Relaxed structures from a DFT study of these cases:
- bulk wurtzite AlN; stress-free
- bulk rock-salt TiN; stress-free
- a shorted capacitor of wurtzite AlN (0001) between Ti-ended TiN(111) electrodes; 16 cation planes thick, rock-salt TiN strained to fit the film, abrupt single-domain model

They can include metastable forms, forms that only their symmetry keeps from distorting, and reference structures, such as a clean host or a free molecule. Many lattices were held, and may come from another functional. Learned potentials proposed many of the starting structures, and made any amorphous part.

A periodic stack of film and electrode (16 Al, 19 N and 4 Ti atoms), relaxed in r2SCAN+rVV10 with its third lattice vector free:
39
Lattice="3.1007 0 0 -1.5503 2.6853 0 -0.0056 1.7959 49.1473" pbc="T T T"
Al 0 0.011 0.009
N 1.549 2.697 1.905
Al 1.549 0.907 2.492
N 1.549 0.903 4.387
Al 1.549 2.693 4.978
N 1.549 2.691 6.872
Al 1.549 0.901 7.461
N 1.549 0.899 9.355
Al 1.549 2.689 9.944
N 1.55 2.688 11.838
Al 1.55 0.897 12.429
N 1.55 0.896 14.323
Al 1.55 2.686 14.912
N 1.55 2.685 16.806
Al 1.55 0.895 17.395
N 1.55 0.896 19.29
Al 1.55 2.686 19.88
N 1.551 2.687 21.775
Al 1.551 0.897 22.366
N 1.551 0.899 24.26
Al 1.551 2.689 24.849
N 1.55 2.688 26.744
Al 0 3.583 27.334
N 0 3.581 29.228
Al 1.551 2.685 29.819
N 1.551 2.685 31.713
Al 0 3.58 32.302
N 0.001 3.581 34.198
Al 1.551 2.686 34.787
N 1.554 2.688 36.692
Al 0.004 1.793 37.319
Ti 1.557 2.688 39.584
N 0.002 3.585 40.704
Ti 0.003 1.795 41.868
N 1.549 2.694 43.085
Ti -0.009 3.586 44.292
N -0.008 1.802 45.502
Ti 1.539 2.701 46.542
N 1.545 2.702 48.577
